Relaxed structures from a DFT study of these cases:
- perovskite SrTiO3 with 2 La for Sr and 2 Ga for Ti in 8 formula units; one quasi-random cell, stress-free
- perovskite LaGaO3; stress-free

They can include metastable forms, forms that only their symmetry keeps from distorting, and reference structures, such as a clean host or a free molecule. Many lattices were held, and may come from another functional. Learned potentials proposed many of the starting structures, and made any amorphous part.

A crystal, started in the perovskite structure (2 Ga, 2 La, 24 O, 6 Sr and 6 Ti atoms), loosely relaxed in PBEsol with the lattice free:
40
Lattice="7.7471 -0.0011 0.0011 -0.001 7.7923 0.017 0.0011 0.017 7.7817" pbc="T T T"
O 1.8 1.871 0.046
O 5.997 1.856 0.047
O 2.234 5.883 0.032
O 5.589 5.899 0.032
O 0.042 5.658 1.7
O 3.904 1.681 1.769
O 2.178 3.89 1.949
O 5.641 3.891 1.939
O 1.74 7.771 1.915
O 6.084 7.771 1.931
Ti 1.953 1.966 1.977
Ti 5.83 1.963 1.979
Ti 1.924 5.835 1.957
Ti 5.798 5.845 1.969
O 0.029 2.121 2.08
O 3.915 6.069 2.172
Sr 0.021 0.04 3.922
O 2.112 1.929 3.867
O 5.685 1.939 3.867
Sr 3.89 3.858 3.95
O 1.743 5.848 3.906
O 6.076 5.837 3.908
Sr 3.889 0.054 3.963
Sr 0.017 3.841 3.952
O 3.903 5.744 5.651
O 0.024 1.766 5.752
Ga 1.96 1.959 5.839
Ga 5.833 1.957 5.838
Ti 1.957 5.824 5.835
Ti 5.826 5.824 5.832
O 1.836 3.932 5.869
O 5.961 3.932 5.88
O 2.099 7.757 5.926
O 5.7 7.757 5.912
O 3.898 2.015 6.058
O 0.03 6.01 6.136
La 0.017 0.07 7.74
La 3.891 0.056 7.718
Sr 0.015 3.831 7.742
Sr 3.895 3.879 7.753

A crystal, started in the perovskite structure (GaLaSr3Ti3O12), relaxed in PBEsol with the lattice free:
{"group": "Cm", "cell": {"a": 11.043, "b": 10.986, "c": 7.743, "beta": 90.0}, "sites": [["Ga", "2a", 0.2448, 0.5, 0.2489], ["Ga", "2a", 0.2448, 0.5, 0.7489], ["La", "2a", 0.4862, 0.5, 0.9997], ["La", "2a", 0.4896, 0.5, 0.4993], ["O", "2a", 0.2127, 0, 0.9972], ["O", "2a", 0.2339, 0.5, 0.9988], ["O", "2a", 0.27, 0.5, 0.4988], ["O", "2a", 0.2748, 0, 0.4973], ["O", "4b", 0.0192, 0.2371, 0.9983], ["O", "4b", 0.1194, 0.3721, 0.265], ["O", "4b", 0.1194, 0.372, 0.7324], ["O", "4b", 0.1198, 0.1212, 0.7145], ["O", "4b", 0.1198, 0.1213, 0.2808], ["O", "4b", 0.37, 0.1262, 0.7771], ["O", "4b", 0.3701, 0.1262, 0.2186], ["O", "4b", 0.3783, 0.3778, 0.2304], ["O", "4b", 0.3784, 0.3779, 0.7669], ["O", "4b", 0.4738, 0.2493, 0.4984], ["Sr", "2a", 0.0026, 0.5, 0.4997], ["Sr", "2a", 0.0032, 0.5, 0.9993], ["Sr", "4b", 0.2443, 0.2539, 0.4993], ["Sr", "4b", 0.2468, 0.2569, 0.9994], ["Ti", "2a", 0.2445, 0, 0.7507], ["Ti", "2a", 0.2457, 0, 0.2532], ["Ti", "4b", 0.4954, 0.2469, 0.7495], ["Ti", "4b", 0.4954, 0.2469, 0.2493]]}

A crystal, started in the perovskite structure (GaLaSr3Ti3O12), relaxed in r2SCAN+rVV10 with the lattice free:
{"group": "Amm2", "cell": {"a": 7.759, "b": 11.006, "c": 11.048}, "sites": [["Ga", "4c", 0.2501, 0, 0.2553], ["La", "2a", 0, 0, 0.0118], ["La", "2b", 0.5, 0, 0.0138], ["O", "2a", 0, 0, 0.2349], ["O", "2a", 0, 0, 0.7277], ["O", "2b", 0.5, 0, 0.2615], ["O", "2b", 0.5, 0, 0.7848], ["O", "4d", 0, 0.2477, 0.5232], ["O", "4e", 0.5, 0.2373, 0.9841], ["O", "8f", 0.2201, 0.1215, 0.8803], ["O", "8f", 0.2378, 0.1276, 0.3805], ["O", "8f", 0.2636, 0.1225, 0.1223], ["O", "8f", 0.2769, 0.1259, 0.6299], ["Sr", "2a", 0, 0, 0.4969], ["Sr", "2b", 0.5, 0, 0.4959], ["Sr", "4d", 0, 0.2457, 0.2552], ["Sr", "4e", 0.5, 0.2436, 0.2534], ["Ti", "4c", 0.2489, 0, 0.7541], ["Ti", "8f", 0.25, 0.2468, 0.5042]]}

A crystal, started in the perovskite structure (GaLaSr3Ti3O12), relaxed in LDA with the lattice free:
{"group": "Amm2", "cell": {"a": 7.671, "b": 10.884, "c": 10.945}, "sites": [["Ga", "4c", 0.25, 0, 0.2553], ["La", "2a", 0, 0, 0.0106], ["La", "2b", 0.5, 0, 0.0137], ["O", "2a", 0, 0, 0.2316], ["O", "2a", 0, 0, 0.7246], ["O", "2b", 0.5, 0, 0.2651], ["O", "2b", 0.5, 0, 0.7881], ["O", "4d", 0, 0.2477, 0.5264], ["O", "4e", 0.5, 0.2364, 0.9808], ["O", "8f", 0.2162, 0.1215, 0.8805], ["O", "8f", 0.2346, 0.1276, 0.3805], ["O", "8f", 0.267, 0.1223, 0.1223], ["O", "8f", 0.2806, 0.126, 0.6302], ["Sr", "2a", 0, 0, 0.4966], ["Sr", "2b", 0.5, 0, 0.4962], ["Sr", "4d", 0, 0.2459, 0.2554], ["Sr", "4e", 0.5, 0.2431, 0.2531], ["Ti", "4c", 0.2492, 0, 0.7537], ["Ti", "8f", 0.25, 0.2473, 0.5041]]}
